Relaxed structures from a DFT study of the Σ35 (513)[11-2] symmetric tilt grain boundary in fcc Ag

They can include metastable forms and reference structures, such as a clean host or a free molecule. Learned potentials proposed many of the starting structures, and made any amorphous part.

One form of the boundary (Ag36), relaxed in r2SCAN:
{"group": "P2_1", "cell": {"a": 5.028, "b": 25.562, "c": 5.028, "beta": 99.59}, "sites": [["Ag", "2a", 0.0244, 0.7367, 0.58], ["Ag", "2a", 0.0262, 0.9456, 0.5804], ["Ag", "2a", 0.0528, 0.3939, 0.9383], ["Ag", "2a", 0.0544, 0.2884, 0.9387], ["Ag", "2a", 0.1002, 0.3412, 0.4466], ["Ag", "2a", 0.1062, 0.6839, 0.0983], ["Ag", "2a", 0.108, 0.9984, 0.0986], ["Ag", "2a", 0.1885, 0.6302, 0.614], ["Ag", "2a", 0.1904, 0.0521, 0.6143], ["Ag", "2a", 0.2728, 0.5761, 0.1288], ["Ag", "2a", 0.2747, 0.1063, 0.1291], ["Ag", "2a", 0.3585, 0.5215, 0.6437], ["Ag", "2a", 0.3605, 0.1609, 0.644], ["Ag", "2a", 0.4316, 0.8413, 0.8458], ["Ag", "2a", 0.4455, 0.4661, 0.1577], ["Ag", "2a", 0.4473, 0.2163, 0.1579], ["Ag", "2a", 0.4745, 0.7743, 0.3361], ["Ag", "2a", 0.476, 0.9082, 0.336]]}

One form of the boundary (Ag36), relaxed in r2SCAN:
{"group": "P2_1", "cell": {"a": 5.028, "b": 25.561, "c": 5.028, "beta": 99.59}, "sites": [["Ag", "2a", 0.0223, 0.8113, 0.0793], ["Ag", "2a", 0.0287, 0.6025, 0.0808], ["Ag", "2a", 0.0506, 0.1541, 0.438], ["Ag", "2a", 0.0561, 0.2596, 0.4393], ["Ag", "2a", 0.0998, 0.2069, 0.9467], ["Ag", "2a", 0.1041, 0.8641, 0.5977], ["Ag", "2a", 0.1104, 0.5496, 0.599], ["Ag", "2a", 0.1862, 0.9178, 0.1135], ["Ag", "2a", 0.1928, 0.4959, 0.1147], ["Ag", "2a", 0.2704, 0.9719, 0.6284], ["Ag", "2a", 0.2771, 0.4417, 0.6295], ["Ag", "2a", 0.356, 0.0265, 0.1433], ["Ag", "2a", 0.3629, 0.3871, 0.1444], ["Ag", "2a", 0.4319, 0.7063, 0.3456], ["Ag", "2a", 0.443, 0.0818, 0.6575], ["Ag", "2a", 0.4496, 0.3317, 0.6583], ["Ag", "2a", 0.4728, 0.7734, 0.8361], ["Ag", "2a", 0.4781, 0.6396, 0.8359]]}

One form of the boundary (Ag38), relaxed in r2SCAN:
{"group": "P2_1", "cell": {"a": 5.028, "b": 27.046, "c": 5.028, "beta": 99.59}, "sites": [["Ag", "2a", 0.0436, 0.5025, 0.2574], ["Ag", "2a", 0.0439, 0.0544, 0.2572], ["Ag", "2a", 0.1094, 0.7785, 0.427], ["Ag", "2a", 0.1318, 0.4504, 0.7725], ["Ag", "2a", 0.132, 0.1065, 0.7724], ["Ag", "2a", 0.1631, 0.8284, 0.9355], ["Ag", "2a", 0.1631, 0.7286, 0.9356], ["Ag", "2a", 0.2217, 0.398, 0.2874], ["Ag", "2a", 0.2219, 0.159, 0.2872], ["Ag", "2a", 0.2472, 0.68, 0.4545], ["Ag", "2a", 0.2475, 0.8769, 0.4544], ["Ag", "2a", 0.3053, 0.3433, 0.7947], ["Ag", "2a", 0.3054, 0.2136, 0.7943], ["Ag", "2a", 0.3311, 0.6299, 0.9715], ["Ag", "2a", 0.3313, 0.927, 0.9714], ["Ag", "2a", 0.3556, 0.2784, 0.2809], ["Ag", "2a", 0.4146, 0.5792, 0.4862], ["Ag", "2a", 0.4148, 0.9777, 0.486], ["Ag", "2a", 0.4999, 0.5285, 0.0001]]}

The cleaved cell (Ag36), relaxed in r2SCAN:
36
Lattice="5.0276 0 0 -0.8379 4.9573 0 0 0 38.5619" pbc="T T F"
Ag 3.824 2.779 7.086
Ag 1.306 4.017 7.667
Ag 4.652 0.354 8.281
Ag 2.111 1.591 8.965
Ag -0.369 2.884 9.735
Ag 2.136 4.178 10.417
Ag 0.456 0.494 11.112
Ag 2.952 1.778 11.79
Ag 0.443 3.053 12.513
Ag 2.946 4.334 13.192
Ag 1.279 0.651 13.916
Ag 3.771 1.926 14.565
Ag 1.281 3.204 15.327
Ag 3.755 4.484 15.95
Ag 2.127 0.794 16.764
Ag 4.57 2.098 17.298
Ag 2.095 3.304 18.245
Ag -0.503 4.671 18.625
Ag 2.746 0.771 19.979
Ag 0.146 2.234 19.976
Ag -0.496 4.67 21.33
Ag 2.101 3.303 21.695
Ag 4.567 2.098 22.649
Ag 2.122 0.798 23.2
Ag 3.747 4.485 24.013
Ag 1.274 3.207 24.63
Ag 3.767 1.932 25.381
Ag 1.271 0.652 26.041
Ag 2.936 4.333 26.778
Ag 0.444 3.052 27.444
Ag 2.956 1.777 28.149
Ag 0.455 0.483 28.825
Ag 2.094 4.148 29.602
Ag -0.391 2.912 30.28
Ag 2.128 1.619 30.899
Ag 4.649 0.38 31.476
